Relaxed surfaces of CdAsSbK4 (R3m)

Miller indices refer to the conventional cell with roughly a = 6.0 Å, c = 28.2 Å. A slab's termination, or an adsorbate's site, needn't be the most stable one. Unless it was free, the lattice is the bulk crystal's, which may come from another functional.

A (0001) slab (2 As, 2 Cd, 8 K and 2 Sb atoms), relaxed in r2SCAN with the first 6 atoms held:
14
Lattice="5.9269 0 0 -2.9634 5.1328 0 0 0 32.3777" pbc="T T F"
K 0 0 13.184
As 0 3.422 14.064
K 2.963 1.711 15.003
K 0 3.422 17.375
Sb 2.963 1.711 18.52
K 0 0 19.52
K 0 0 7.902
Sb 0 3.422 8.913
K 2.963 1.711 9.998
Cd 0 3.422 11.582
Cd 2.963 1.711 21.187
K 0 3.422 22.672
As 2.963 1.711 23.671
K 0 0 24.486

A (11-20) slab (4 As, 4 Cd, 16 K and 4 Sb atoms), relaxed in r2SCAN with the first 14 atoms held:
28
Lattice="10.1865 0 0 -3.4485 9.6691 0 0 0 24.4503" pbc="T T F"
K 8.059 1.058 10.743
K 2.655 2.763 10.743
Sb 5.967 3.945 10.743
Cd -1.713 4.839 10.743
As 0.621 5.671 10.743
K 3.739 6.783 10.743
K -1.358 8.598 10.743
Cd 0.011 0.004 13.707
As 2.345 0.836 13.707
K 5.463 1.948 13.707
K 0.367 3.764 13.707
K 6.334 5.892 13.707
K 0.93 7.598 13.707
Sb 4.243 8.779 13.707
K 5.393 1.826 7.767
Sb 4.214 8.825 7.786
Cd -3.433 9.655 7.793
K 0.477 3.508 7.921
K 6.226 6.087 7.855
K 0.936 7.839 7.882
As 2.341 0.827 8.067
As 0.617 5.662 16.384
K -1.248 8.343 16.529
K 7.95 1.253 16.596
K 2.66 3.005 16.568
Sb 5.938 3.99 16.664
Cd -1.709 4.82 16.657
K 3.668 6.661 16.683

A (10-11) slab (3 As, 3 Cd, 12 K and 3 Sb atoms), relaxed in r2SCAN with the first 7 atoms held:
21
Lattice="5.9269 0 0 -2.9634 9.7459 0 0 0 29.6071" pbc="T T F"
K 0 2.185 12.833
K 2.963 6.611 13.782
As 2.963 3.352 14.363
Cd 2.963 0.913 14.798
Sb 0 8.039 15.265
K 0 4.577 15.883
K 2.963 9.324 16.774
K 2.963 1.488 7.998
K 0 5.677 8.691
As 0 2.467 9.411
Cd 2.963 9.734 9.68
Sb 2.963 7.106 10.082
K 2.963 3.742 10.944
K 0 8.386 11.681
K 2.963 2.968 17.847
K 0 7.502 18.825
As 0 4.225 19.298
Cd 0 1.833 19.948
Sb 2.963 8.936 20.427
K 2.963 5.418 20.725
K 2.963 0.231 21.913

A (1 0 -1 10) slab (5 As, 5 Cd, 20 K and 5 Sb atoms), relaxed in r2SCAN with the first 21 atoms held:
35
Lattice="5.9269 0 0 0 19.6161 0 0 0 30.3159" pbc="T T F"
Sb 2.963 4.889 12.331
K 0 6.871 12.296
K 0 2.837 12.494
Cd 0 10.668 12.521
K 0 14.434 12.801
As 2.963 16.357 12.87
K 0 18.308 12.888
Sb 0 9.366 14.842
K 2.963 11.348 14.806
K 2.963 7.314 15.004
Cd 2.963 15.145 15.031
K 2.963 18.911 15.312
As 0 1.218 15.381
K 2.963 3.169 15.399
K 0 15.825 17.317
Sb 2.963 13.843 17.353
Cd 0 0.006 17.542
K 0 11.791 17.515
K 0 3.772 17.822
As 2.963 5.695 17.891
K 0 7.646 17.909
K 0 5.963 7.755
As 2.963 7.701 8.012
K 0 9.635 8.014
Cd 2.963 6.266 10.044
As 0 11.993 10.425
K 2.963 9.965 10.509
K 2.963 13.822 10.466
K 2.963 0.846 19.813
K 2.963 16.399 19.918
Sb 0 18.37 19.89
Cd 2.963 4.622 20.132
K 0 1.24 22.487
Sb 2.963 3.289 22.454
K 0 5.123 22.646
